Relaxed structures from a DFT study of interstitial F at the C core of the basal 90° Shockley partial in SiC (P63mc)

They can include metastable forms and reference structures, such as a clean host or a free molecule. Learned potentials proposed many of the starting structures, and made any amorphous part.

The defect in the perfect supercell (C448FSi448, charge +1), relaxed in r2SCAN:
897
Lattice="18.6574 -20.1532 -1.5388 18.6574 20.1532 1.5388 0 0 12.3107" pbc="T T T"
C 17.764 -15.668 0.01
Si 15.979 -15.078 0.002
Si 21.341 -15.06 0.016
C 15.987 -13.2 0
C 21.329 -13.187 0.01
Si 14.209 -12.579 0.001
Si 19.55 -12.561 0.006
Si 24.877 -12.589 0.001
C 14.212 -10.688 0
C 19.547 -10.676 0.002
C 24.876 -10.695 0.001
Si 10.661 -10.075 0.001
Si 15.989 -10.06 0.002
Si 21.326 -10.058 0.002
Si 26.653 -10.074 0
C 10.661 -8.187 0.001
C 15.991 -8.176 0.001
C 21.324 -8.174 0.001
C 26.654 -8.186 0.001
Si 7.111 -7.564 0
Si 12.437 -7.551 0.001
Si 28.43 -7.558 0
Si 17.768 -7.544 0.001
Si 23.102 -7.547 0.001
C 7.112 -5.668 0
C 12.437 -5.658 0.001
C 17.768 -5.653 0
C 23.101 -5.655 0.001
C 28.431 -5.663 0.001
Si 5.338 -5.053 0
Si 10.661 -5.037 0
Si 15.991 -5.031 0.001
Si 21.324 -5.03 0
Si 26.654 -5.037 0.001
Si 31.981 -5.048 0
C 5.333 -3.161 0
C 31.985 -3.156 0
C 10.66 -3.149 0
C 15.991 -3.144 0.001
C 21.324 -3.144 0.001
C 26.655 -3.148 0.001
Si 3.559 -2.546 -0.002
Si 8.884 -2.52 0
Si 14.214 -2.515 0
Si 19.546 -2.514 0
Si 24.878 -2.516 0.001
Si 30.206 -2.521 0.001
C 35.495 -0.731 0.005
C 3.548 -0.643 -0.001
C 8.881 -0.625 0.001
C 14.213 -0.622 0
C 19.547 -0.621 0
C 24.88 -0.622 0.001
C 30.214 -0.625 0.001
Si 5.329 -0.004 0
Si 10.659 0 0
Si 15.991 0.001 0.001
Si 21.324 0.001 0
Si 26.656 0 0.001
Si 31.989 -0.001 0.001
Si 17.725 -17.541 0.078
C 18.657 -18.269 1.534
Si 20.433 -17.619 1.541
C 15.107 -15.736 1.536
C 20.434 -15.721 1.535
C 13.328 -13.222 1.539
C 18.661 -13.199 1.543
C 23.988 -13.219 1.541
Si 16.879 -12.576 1.541
Si 22.217 -12.571 1.547
C 11.55 -10.698 1.539
C 16.88 -10.686 1.54
C 22.214 -10.683 1.543
Si 13.325 -10.069 1.54
Si 18.657 -10.058 1.541
Si 23.991 -10.066 1.54
C 7.997 -8.191 1.54
C 13.326 -8.182 1.54
C 18.657 -8.174 1.54
C 23.99 -8.18 1.539
C 29.318 -8.19 1.539
Si 9.774 -7.557 1.54
Si 25.766 -7.553 1.539
Si 15.102 -7.548 1.54
Si 20.434 -7.545 1.54
C 9.773 -5.662 1.54
C 15.102 -5.655 1.54
C 20.434 -5.653 1.539
C 25.766 -5.659 1.539
C 31.095 -5.668 1.54
Si 7.998 -5.042 1.54
Si 13.325 -5.034 1.54
Si 18.657 -5.03 1.539
Si 23.989 -5.033 1.539
Si 29.318 -5.041 1.539
C 7.995 -3.152 1.539
C 29.32 -3.151 1.54
C 13.325 -3.146 1.539
C 18.657 -3.143 1.539
C 23.99 -3.146 1.539
Si 6.221 -2.524 1.539
Si 11.549 -2.517 1.539
Si 16.88 -2.514 1.539
Si 22.212 -2.515 1.539
Si 27.542 -2.518 1.539
Si 32.863 -2.53 1.544
C 6.214 -0.627 1.538
C 11.546 -0.623 1.539
C 16.88 -0.621 1.539
C 22.213 -0.621 1.539
C 27.546 -0.624 1.539
C 32.879 -0.629 1.541
Si 2.66 -0.011 1.526
Si 7.994 -0.001 1.539
Si 13.325 0.001 1.539
Si 18.657 0.001 1.539
Si 23.99 0.001 1.539
Si 29.321 -0.001 1.54
Si 34.656 -0.02 1.546
C 2.642 1.897 1.529
C 7.99 1.888 1.539
C 13.323 1.888 1.539
C 18.657 1.889 1.539
C 23.991 1.888 1.539
C 29.323 1.888 1.54
C 34.659 1.883 1.536
Si 4.441 2.524 1.543
Si 9.77 2.519 1.539
Si 15.101 2.518 1.539
Si 20.434 2.518 1.539
Si 25.767 2.519 1.54
Si 31.097 2.522 1.54
C 4.441 4.422 1.542
C 9.769 4.414 1.539
C 15.101 4.412 1.539
C 20.434 4.412 1.539
C 25.768 4.413 1.539
C 31.099 4.416 1.539
Si 7.994 5.04 1.54
Si 13.324 5.035 1.539
Si 18.657 5.033 1.539
Si 23.989 5.035 1.539
Si 29.319 5.04 1.539
C 7.994 6.928 1.539
C 13.324 6.923 1.539
C 18.657 6.921 1.539
C 23.99 6.922 1.539
C 29.32 6.928 1.54
Si 16.88 7.549 1.539
Si 22.212 7.55 1.539
Si 11.548 7.554 1.539
Si 27.542 7.557 1.54
C 11.547 9.449 1.539
C 16.88 9.444 1.539
C 22.213 9.444 1.539
C 27.543 9.451 1.539
Si 13.324 10.068 1.539
Si 18.658 10.061 1.539
Si 23.991 10.065 1.539
C 13.324 11.957 1.539
C 18.657 11.95 1.539
C 23.992 11.953 1.54
Si 15.1 12.579 1.539
Si 20.435 12.575 1.539
C 15.1 14.473 1.539
C 20.436 14.475 1.539
Si 18.657 15.084 1.54
C 18.658 17.015 1.537
Si 16.808 17.54 1.54
Si 18.663 19.468 1.528
Si 18.664 -15.077 1.551
C 0.905 -0.728 1.578
Si 17.769 -17.633 3.089
C 17.773 -15.735 3.075
Si 15.993 -15.108 3.078
Si 21.325 -15.103 3.081
C 15.994 -13.22 3.077
C 21.324 -13.214 3.079
Si 14.215 -12.589 3.078
Si 19.549 -12.575 3.081
Si 24.879 -12.589 3.079
C 14.216 -10.695 3.078
C 19.548 -10.684 3.079
C 24.877 -10.696 3.078
Si 10.661 -10.075 3.078
Si 15.991 -10.065 3.079
Si 21.325 -10.06 3.08
Si 26.654 -10.074 3.078
C 10.661 -8.187 3.078
C 15.991 -8.179 3.078
C 21.323 -8.176 3.079
C 26.654 -8.186 3.078
Si 7.109 -7.562 3.078
Si 12.437 -7.553 3.078
Si 28.43 -7.558 3.078
Si 17.767 -7.545 3.078
Si 23.101 -7.548 3.078
C 7.109 -5.666 3.078
C 12.437 -5.659 3.078
C 17.768 -5.653 3.078
C 23.101 -5.656 3.078
C 28.431 -5.663 3.078
Si 5.334 -5.047 3.079
Si 10.661 -5.037 3.078
Si 15.991 -5.031 3.078
Si 21.323 -5.031 3.078
Si 26.654 -5.037 3.078
Si 31.98 -5.049 3.08
C 5.333 -3.155 3.079
C 31.981 -3.157 3.081
C 10.659 -3.149 3.078
C 15.991 -3.144 3.078
C 21.324 -3.144 3.078
C 26.655 -3.148 3.078
Si 3.562 -2.528 3.082
Si 8.884 -2.519 3.078
Si 14.214 -2.515 3.078
Si 19.546 -2.514 3.078
Si 24.878 -2.516 3.078
Si 30.204 -2.522 3.08
C 3.546 -0.625 3.071
C 8.88 -0.624 3.078
C 14.213 -0.622 3.078
C 19.547 -0.621 3.078
C 24.88 -0.622 3.078
C 30.211 -0.626 3.079
C 35.538 -0.643 3.08
Si 5.328 -0.001 3.077
Si 10.659 0 3.078
Si 15.991 0.001 3.078
Si 21.324 0.001 3.078
Si 26.656 0 3.078
Si 31.984 -0.003 3.08
C 5.323 1.888 3.079
C 10.656 1.888 3.078
C 15.99 1.888 3.078
C 21.324 1.888 3.078
C 26.657 1.888 3.078
C 31.987 1.886 3.079
Si 7.105 2.521 3.078
Si 12.435 2.519 3.078
Si 17.768 2.518 3.078
Si 23.101 2.518 3.078
Si 28.432 2.52 3.079
Si 33.756 2.519 3.083
C 7.105 4.416 3.079
C 12.435 4.412 3.078
C 17.767 4.411 3.078
C 23.101 4.412 3.078
C 28.433 4.414 3.078
Si 5.333 5.045 3.081
Si 10.659 5.037 3.078
Si 15.99 5.033 3.078
Si 21.323 5.033 3.078
Si 26.655 5.037 3.078
Si 31.983 5.043 3.078
C 10.659 6.925 3.078
C 15.99 6.921 3.078
C 21.324 6.921 3.078
C 26.656 6.924 3.078
Si 19.546 7.549 3.078
Si 8.884 7.558 3.078
Si 14.213 7.551 3.078
Si 24.878 7.553 3.078
Si 30.206 7.561 3.079
C 14.213 9.446 3.078
C 19.547 9.443 3.078
C 24.879 9.447 3.079
C 8.883 9.453 3.078
Si 10.66 10.074 3.078
Si 15.991 10.064 3.078
Si 21.325 10.064 3.078
Si 26.655 10.073 3.079
C 15.991 11.954 3.079
C 21.325 11.954 3.078
Si 12.436 12.589 3.078
Si 17.768 12.576 3.078
Si 23.105 12.579 3.078
C 17.768 14.475 3.079
C 23.108 14.473 3.078
Si 15.982 15.078 3.087
Si 21.335 15.078 3.081
C 15.976 16.961 3.095
C 21.344 16.962 3.083
Si 19.581 17.541 3.139
C 18.659 -18.267 4.624
Si 20.435 -17.629 4.621
C 15.108 -15.737 4.617
C 20.435 -15.733 4.618
Si 18.66 -15.105 4.615
C 13.329 -13.224 4.617
C 18.659 -13.216 4.616
C 23.988 -13.221 4.617
Si 16.881 -12.584 4.616
Si 22.214 -12.583 4.617
C 11.551 -10.699 4.617
C 16.881 -10.691 4.616
C 22.213 -10.69 4.616
Si 13.326 -10.071 4.617
Si 18.657 -10.06 4.615
Si 23.99 -10.069 4.617
C 7.997 -8.19 4.617
C 13.326 -8.183 4.617
C 18.656 -8.175 4.616
C 23.989 -8.182 4.617
C 29.317 -8.19 4.617
Si 9.773 -7.557 4.617
Si 25.766 -7.553 4.617
Si 15.102 -7.548 4.616
Si 20.434 -7.544 4.617
C 9.773 -5.662 4.617
C 15.102 -5.655 4.617
C 20.434 -5.653 4.617
C 25.766 -5.659 4.617
C 31.093 -5.668 4.618
Si 7.997 -5.041 4.617
Si 13.326 -5.034 4.617
Si 18.657 -5.03 4.617
Si 23.989 -5.033 4.617
Si 29.317 -5.041 4.617
C 7.995 -3.151 4.617
C 29.319 -3.151 4.618
C 13.325 -3.146 4.617
C 18.657 -3.143 4.617
C 23.99 -3.146 4.617
Si 6.221 -2.522 4.618
Si 11.549 -2.517 4.617
Si 16.88 -2.514 4.617
Si 22.212 -2.515 4.617
Si 27.542 -2.518 4.617
Si 32.869 -2.526 4.619
C 0.883 -0.63 4.614
C 6.213 -0.625 4.616
C 11.546 -0.623 4.617
C 16.88 -0.621 4.617
C 22.213 -0.621 4.617
C 27.545 -0.624 4.617
C 32.874 -0.629 4.618
Si 2.661 -0.001 4.615
Si 7.993 0 4.617
Si 13.325 0.001 4.617
Si 18.657 0.001 4.617
Si 23.99 0.001 4.617
Si 29.32 -0.001 4.618
Si 34.647 -0.007 4.621
C 2.659 1.891 4.616
C 7.99 1.888 4.617
C 13.323 1.888 4.617
C 18.657 1.889 4.617
C 23.991 1.888 4.617
C 29.323 1.888 4.618
C 34.652 1.885 4.619
Si 4.439 2.523 4.619
Si 9.77 2.519 4.617
Si 15.101 2.518 4.617
Si 20.434 2.518 4.617
Si 25.767 2.519 4.617
Si 31.097 2.52 4.619
C 4.44 4.418 4.617
C 9.77 4.413 4.617
C 15.101 4.412 4.617
C 20.434 4.411 4.617
C 25.767 4.413 4.617
C 31.099 4.415 4.617
Si 7.995 5.04 4.618
Si 13.324 5.035 4.617
Si 18.657 5.033 4.617
Si 23.989 5.035 4.617
Si 29.32 5.039 4.617
C 7.995 6.928 4.617
C 13.324 6.923 4.617
C 18.657 6.92 4.617
C 23.99 6.923 4.617
C 29.321 6.927 4.617
Si 16.88 7.549 4.617
Si 11.548 7.554 4.617
Si 22.212 7.55 4.617
Si 27.543 7.557 4.617
C 11.547 9.449 4.617
C 16.88 9.443 4.617
C 22.213 9.445 4.617
C 27.543 9.451 4.617
Si 13.324 10.068 4.617
Si 18.657 10.062 4.617
Si 23.99 10.068 4.617
C 13.323 11.957 4.617
C 18.657 11.953 4.617
C 23.991 11.957 4.618
Si 15.1 12.578 4.62
Si 20.436 12.577 4.619
C 15.098 14.471 4.623
C 20.436 14.473 4.619
Si 18.654 15.077 4.628
C 18.65 16.961 4.637
Si 16.876 17.609 4.622
Si 18.648 20.134 4.615
Si 19.551 -12.569 6.148
Si 17.772 -17.632 6.163
C 17.773 -15.733 6.155
Si 15.993 -15.106 6.155
Si 21.325 -15.102 6.155
C 15.994 -13.218 6.156
C 21.324 -13.213 6.154
Si 14.214 -12.588 6.155
Si 24.878 -12.59 6.155
C 14.215 -10.694 6.156
C 19.548 -10.681 6.152
C 24.877 -10.696 6.155
Si 10.661 -10.075 6.155
Si 15.99 -10.064 6.154
Si 21.325 -10.059 6.153
Si 26.654 -10.074 6.156
C 10.662 -8.187 6.155
C 15.991 -8.178 6.154
C 21.323 -8.175 6.155
C 26.653 -8.186 6.156
Si 7.109 -7.561 6.155
Si 12.437 -7.552 6.155
Si 28.43 -7.558 6.156
Si 17.767 -7.544 6.155
Si 23.101 -7.548 6.155
C 7.108 -5.665 6.155
C 12.437 -5.658 6.155
C 17.768 -5.653 6.155
C 23.101 -5.655 6.156
C 28.43 -5.663 6.156
Si 5.332 -5.045 6.155
Si 10.661 -5.037 6.155
Si 15.991 -5.031 6.155
Si 21.323 -5.031 6.155
Si 26.653 -5.037 6.156
Si 31.981 -5.046 6.156
C 5.33 -3.153 6.155
C 31.984 -3.155 6.156
C 10.66 -3.149 6.155
C 15.991 -3.144 6.155
C 21.324 -3.144 6.156
C 26.655 -3.148 6.156
Si 3.555 -2.524 6.155
Si 8.885 -2.519 6.155
Si 14.214 -2.515 6.156
Si 19.546 -2.514 6.156
Si 24.877 -2.516 6.156
Si 30.206 -2.521 6.156
C 3.547 -0.625 6.155
C 8.88 -0.624 6.155
C 14.213 -0.622 6.156
C 19.547 -0.621 6.156
C 24.88 -0.622 6.156
C 30.21 -0.626 6.157
C 35.538 -0.631 6.158
Si 5.327 -0.001 6.156
Si 10.659 0 6.156
Si 15.991 0.001 6.156
Si 21.324 0.001 6.156
Si 26.655 0 6.156
Si 31.984 -0.003 6.157
C 5.324 1.889 6.157
C 10.656 1.888 6.156
C 15.99 1.888 6.156
C 21.324 1.888 6.156
C 26.657 1.888 6.156
C 31.988 1.887 6.158
Si 7.104 2.521 6.157
Si 12.435 2.518 6.156
Si 17.768 2.518 6.156
Si 23.101 2.518 6.156
Si 28.432 2.519 6.157
Si 33.762 2.521 6.16
C 7.104 4.415 6.156
C 12.435 4.412 6.156
C 17.768 4.411 6.156
C 23.101 4.412 6.156
C 28.433 4.414 6.156
Si 5.331 5.044 6.156
Si 10.659 5.037 6.156
Si 15.99 5.033 6.156
Si 21.323 5.033 6.156
Si 26.654 5.037 6.156
Si 31.985 5.042 6.156
C 10.659 6.925 6.156
C 15.99 6.921 6.156
C 21.324 6.921 6.155
C 26.655 6.925 6.156
Si 19.546 7.548 6.155
Si 8.884 7.558 6.156
Si 14.213 7.551 6.156
Si 24.878 7.553 6.156
Si 30.207 7.56 6.156
C 14.213 9.445 6.156
C 19.547 9.443 6.155
C 24.878 9.447 6.156
C 8.883 9.453 6.156
Si 10.66 10.074 6.156
Si 15.99 10.063 6.156
Si 21.325 10.065 6.156
Si 26.654 10.074 6.156
C 15.99 11.951 6.157
C 21.325 11.954 6.156
Si 12.436 12.589 6.156
Si 17.766 12.575 6.158
Si 23.101 12.587 6.156
C 17.764 14.469 6.16
C 23.1 14.484 6.155
Si 15.988 15.097 6.159
Si 21.325 15.102 6.156
C 15.99 16.99 6.158
C 21.322 16.996 6.155
Si 19.546 17.621 6.163
C 18.655 -18.262 7.731
Si 20.43 -17.617 7.702
C 15.103 -15.732 7.696
C 20.431 -15.717 7.7
Si 18.663 -15.059 7.671
C 13.326 -13.22 7.694
C 18.662 -13.186 7.684
C 23.987 -13.22 7.693
Si 16.878 -12.57 7.69
Si 22.217 -12.571 7.687
C 11.549 -10.697 7.694
C 16.88 -10.681 7.693
C 22.213 -10.682 7.69
Si 13.324 -10.067 7.693
Si 18.657 -10.057 7.691
Si 23.991 -10.066 7.693
C 7.997 -8.191 7.693
C 13.325 -8.181 7.693
C 18.657 -8.173 7.693
C 23.99 -8.18 7.694
C 29.317 -8.19 7.695
Si 9.773 -7.557 7.694
Si 25.766 -7.552 7.694
Si 15.102 -7.547 7.693
Si 20.435 -7.544 7.694
C 9.773 -5.662 7.694
C 15.102 -5.655 7.694
C 20.434 -5.652 7.694
C 25.766 -5.659 7.695
C 31.094 -5.667 7.694
Si 7.998 -5.041 7.694
Si 13.325 -5.034 7.694
Si 18.657 -5.03 7.694
Si 23.989 -5.033 7.694
Si 29.317 -5.041 7.695
C 7.996 -3.151 7.694
C 29.319 -3.151 7.695
C 13.325 -3.146 7.694
C 18.657 -3.143 7.694
C 23.99 -3.146 7.695
Si 6.222 -2.522 7.693
Si 11.549 -2.517 7.694
Si 16.88 -2.514 7.694
Si 22.212 -2.514 7.694
Si 27.542 -2.518 7.695
Si 32.87 -2.526 7.694
C 0.883 -0.631 7.695
C 6.215 -0.626 7.694
C 11.546 -0.623 7.694
C 16.88 -0.621 7.694
C 22.213 -0.621 7.695
C 27.546 -0.624 7.695
C 32.876 -0.628 7.696
Si 2.662 -0.003 7.697
Si 7.994 -0.001 7.695
Si 13.325 0.001 7.695
Si 18.657 0.001 7.694
Si 23.99 0.001 7.695
Si 29.321 -0.001 7.696
Si 34.649 -0.006 7.696
C 2.658 1.89 7.703
C 7.989 1.888 7.696
C 13.323 1.888 7.695
C 18.657 1.888 7.695
C 23.991 1.888 7.695
C 29.323 1.888 7.696
C 34.654 1.887 7.701
Si 4.438 2.523 7.696
Si 9.769 2.519 7.695
Si 15.101 2.518 7.695
Si 20.434 2.518 7.695
Si 25.767 2.519 7.695
Si 31.098 2.521 7.696
C 4.439 4.418 7.695
C 9.769 4.413 7.695
C 15.101 4.412 7.695
C 20.434 4.411 7.694
C 25.767 4.413 7.695
C 31.098 4.416 7.694
Si 7.995 5.04 7.694
Si 13.324 5.034 7.695
Si 18.657 5.032 7.694
Si 23.989 5.034 7.694
Si 29.319 5.039 7.694
C 7.995 6.928 7.694
C 13.324 6.922 7.695
C 18.657 6.92 7.694
C 23.99 6.922 7.694
C 29.32 6.927 7.694
Si 16.88 7.548 7.694
Si 11.548 7.555 7.695
Si 22.213 7.55 7.694
Si 27.542 7.557 7.694
C 11.547 9.449 7.695
C 16.88 9.442 7.694
C 22.213 9.444 7.694
C 27.543 9.451 7.694
Si 13.324 10.069 7.695
Si 18.658 10.061 7.694
Si 23.99 10.069 7.694
C 18.659 11.948 7.693
C 13.324 11.958 7.694
C 23.99 11.959 7.694
Si 15.1 12.582 7.694
Si 20.435 12.581 7.694
C 15.099 14.479 7.694
C 20.434 14.479 7.694
Si 18.656 15.095 7.693
C 18.654 16.99 7.693
Si 16.878 17.623 7.695
Si 18.655 20.148 7.696
Si 17.721 -17.465 9.171
C 17.751 -15.618 9.202
Si 15.97 -15.06 9.225
Si 21.34 -15.06 9.218
C 15.98 -13.187 9.232
C 21.328 -13.187 9.224
Si 14.205 -12.573 9.233
Si 19.55 -12.559 9.226
Si 24.877 -12.589 9.233
C 14.21 -10.684 9.233
C 19.547 -10.674 9.231
C 24.875 -10.695 9.233
Si 10.661 -10.074 9.233
Si 15.988 -10.059 9.232
Si 21.326 -10.058 9.231
Si 26.653 -10.074 9.233
C 10.661 -8.186 9.233
C 15.991 -8.175 9.232
C 21.324 -8.174 9.233
C 26.653 -8.186 9.233
Si 7.11 -7.563 9.232
Si 12.437 -7.551 9.233
Si 28.43 -7.558 9.233
Si 17.768 -7.543 9.232
Si 23.102 -7.547 9.233
C 7.111 -5.667 9.232
C 12.437 -5.658 9.233
C 17.768 -5.652 9.233
C 23.101 -5.655 9.233
C 28.431 -5.663 9.234
Si 5.336 -5.05 9.232
Si 10.661 -5.037 9.233
Si 15.991 -5.031 9.233
Si 21.323 -5.03 9.233
Si 26.654 -5.036 9.234
Si 31.981 -5.048 9.232
C 5.336 -3.158 9.231
C 31.982 -3.156 9.232
C 10.66 -3.149 9.233
C 15.991 -3.144 9.233
C 21.324 -3.144 9.233
C 26.655 -3.148 9.234
Si 3.564 -2.534 9.228
Si 8.884 -2.52 9.233
Si 14.214 -2.515 9.233
Si 19.546 -2.514 9.233
Si 24.878 -2.516 9.234
Si 30.205 -2.521 9.233
C 3.552 -0.63 9.236
C 8.88 -0.625 9.233
C 14.213 -0.622 9.233
C 19.547 -0.621 9.233
C 24.88 -0.622 9.234
C 30.212 -0.625 9.235
C 35.541 -0.644 9.236
Si 5.33 -0.003 9.234
Si 10.659 0 9.233
Si 15.991 0.001 9.233
Si 21.324 0.001 9.233
Si 26.656 0 9.234
Si 31.987 -0.002 9.234
C 5.321 1.887 9.236
C 10.656 1.888 9.234
C 15.99 1.888 9.233
C 21.324 1.888 9.233
C 26.657 1.888 9.234
C 31.99 1.888 9.238
Si 7.104 2.521 9.235
Si 12.435 2.518 9.234
Si 17.768 2.518 9.233
Si 23.101 2.518 9.233
Si 28.432 2.52 9.234
Si 33.759 2.523 9.236
C 7.105 4.415 9.233
C 12.435 4.412 9.234
C 17.768 4.411 9.233
C 23.101 4.412 9.233
C 28.433 4.414 9.234
Si 5.332 5.044 9.231
Si 10.659 5.037 9.234
Si 15.99 5.033 9.233
Si 21.323 5.033 9.233
Si 26.655 5.037 9.233
Si 31.98 5.045 9.232
C 10.659 6.925 9.234
C 15.99 6.921 9.233
C 21.324 6.921 9.233
C 26.655 6.925 9.233
Si 19.546 7.548 9.233
Si 8.884 7.558 9.233
Si 14.213 7.551 9.233
Si 24.878 7.553 9.233
Si 30.205 7.562 9.232
C 14.213 9.445 9.233
C 19.547 9.443 9.233
C 24.879 9.447 9.232
C 8.883 9.453 9.233
Si 10.66 10.074 9.233
Si 15.99 10.062 9.232
Si 21.325 10.064 9.232
Si 26.654 10.073 9.232
C 15.989 11.949 9.231
C 21.325 11.953 9.231
Si 12.436 12.589 9.233
Si 17.765 12.572 9.228
Si 23.102 12.586 9.232
C 17.762 14.463 9.223
C 23.101 14.483 9.233
Si 15.988 15.096 9.23
Si 21.325 15.1 9.232
C 15.99 16.989 9.232
C 21.322 16.994 9.232
Si 19.546 17.617 9.225
F 18.824 -19.196 10.461
C 0.929 -0.808 10.701
C 18.646 16.942 10.742
C 18.65 -17.749 10.787
Si 20.513 -17.468 10.783
C 15.11 -15.722 10.77
C 20.469 -15.62 10.773
Si 18.661 -15.04 10.766
C 13.325 -13.217 10.772
C 18.657 -13.175 10.772
C 23.986 -13.219 10.772
Si 16.873 -12.561 10.772
Si 22.216 -12.571 10.772
C 11.549 -10.697 10.772
C 16.878 -10.676 10.772
C 22.212 -10.682 10.772
Si 13.323 -10.065 10.773
Si 18.657 -10.055 10.772
Si 23.99 -10.066 10.772
C 7.998 -8.191 10.772
C 13.325 -8.179 10.773
C 18.657 -8.172 10.772
C 23.99 -8.18 10.772
C 29.318 -8.19 10.772
Si 9.774 -7.557 10.772
Si 25.766 -7.553 10.772
Si 15.102 -7.546 10.772
Si 20.435 -7.544 10.772
C 9.774 -5.662 10.772
C 15.102 -5.654 10.772
C 20.435 -5.652 10.772
C 25.766 -5.659 10.772
C 31.095 -5.668 10.772
Si 7.998 -5.042 10.772
Si 13.325 -5.034 10.772
Si 18.657 -5.03 10.772
Si 23.989 -5.033 10.772
Si 29.318 -5.041 10.772
C 7.996 -3.152 10.772
C 29.32 -3.151 10.773
C 13.325 -3.146 10.772
C 18.657 -3.143 10.772
C 23.99 -3.146 10.772
Si 6.222 -2.524 10.771
Si 11.549 -2.517 10.772
Si 16.88 -2.514 10.772
Si 22.212 -2.515 10.772
Si 27.542 -2.518 10.773
Si 32.865 -2.528 10.768
C 6.215 -0.628 10.773
C 11.546 -0.623 10.772
C 16.88 -0.621 10.772
C 22.213 -0.621 10.772
C 27.546 -0.624 10.773
C 32.884 -0.625 10.773
Si 2.658 -0.029 10.777
Si 7.994 -0.001 10.773
Si 13.325 0.001 10.772
Si 18.657 0.001 10.772
Si 23.99 0.001 10.772
Si 29.321 0 10.773
Si 34.663 -0.012 10.771
C 2.634 1.891 10.792
C 7.99 1.888 10.773
C 13.323 1.888 10.772
C 18.657 1.889 10.772
C 23.991 1.888 10.772
C 29.323 1.888 10.774
C 34.672 1.896 10.787
Si 4.435 2.52 10.772
Si 9.77 2.519 10.773
Si 15.101 2.518 10.772
Si 20.434 2.518 10.772
Si 25.767 2.519 10.773
Si 31.097 2.522 10.775
C 4.439 4.42 10.77
C 9.769 4.414 10.773
C 15.101 4.412 10.772
C 20.434 4.411 10.772
C 25.767 4.413 10.772
C 31.098 4.417 10.773
Si 7.994 5.04 10.772
Si 13.324 5.035 10.772
Si 18.657 5.032 10.772
Si 23.989 5.035 10.772
Si 29.319 5.04 10.773
C 7.994 6.928 10.772
C 13.324 6.923 10.772
C 18.657 6.92 10.772
C 23.99 6.923 10.772
C 29.32 6.928 10.772
Si 16.88 7.549 10.772
Si 11.548 7.554 10.772
Si 22.212 7.55 10.772
Si 27.542 7.557 10.772
C 11.547 9.449 10.772
C 16.88 9.443 10.772
C 22.213 9.445 10.771
C 27.543 9.451 10.772
Si 13.324 10.068 10.772
Si 18.657 10.062 10.771
Si 23.991 10.067 10.771
C 13.324 11.957 10.772
C 18.657 11.951 10.771
C 23.991 11.955 10.77
Si 15.1 12.578 10.768
Si 20.437 12.574 10.769
C 15.099 14.471 10.765
C 20.436 14.467 10.768
Si 18.652 15.066 10.755
Si 16.879 17.605 10.768
Si 18.656 20.124 10.781
Si 19.59 17.503 12.235
C 5.321 1.888 12.312
C 10.657 1.888 12.311
C 15.99 1.888 12.311
C 21.324 1.889 12.311
C 26.657 1.888 12.311
C 31.992 1.89 12.313
Si 7.104 2.52 12.311
Si 12.435 2.519 12.311
Si 17.768 2.518 12.311
Si 23.101 2.518 12.311
Si 28.432 2.52 12.312
Si 33.762 2.534 12.313
C 7.103 4.415 12.311
C 12.434 4.412 12.311
C 17.767 4.411 12.311
C 23.101 4.412 12.311
C 28.433 4.414 12.311
Si 5.331 5.046 12.311
Si 10.659 5.037 12.311
Si 15.99 5.033 12.311
Si 21.323 5.033 12.311
Si 26.654 5.037 12.311
Si 31.981 5.048 12.311
C 10.659 6.925 12.311
C 15.99 6.921 12.311
C 21.324 6.921 12.311
C 26.655 6.925 12.311
Si 19.546 7.548 12.311
Si 8.883 7.559 12.311
Si 14.213 7.551 12.311
Si 24.878 7.553 12.311
Si 30.204 7.563 12.311
C 14.213 9.446 12.311
C 19.547 9.443 12.311
C 24.879 9.447 12.31
C 8.883 9.453 12.311
Si 10.66 10.074 12.311
Si 15.991 10.064 12.31
Si 21.325 10.063 12.311
Si 26.654 10.073 12.311
C 15.99 11.953 12.31
C 21.326 11.953 12.311
Si 12.437 12.589 12.311
Si 17.768 12.575 12.311
Si 23.108 12.576 12.31
C 17.768 14.474 12.31
C 23.113 14.466 12.31
Si 15.982 15.078 12.303
Si 21.342 15.068 12.306
C 21.355 16.943 12.304
C 15.977 16.961 12.295
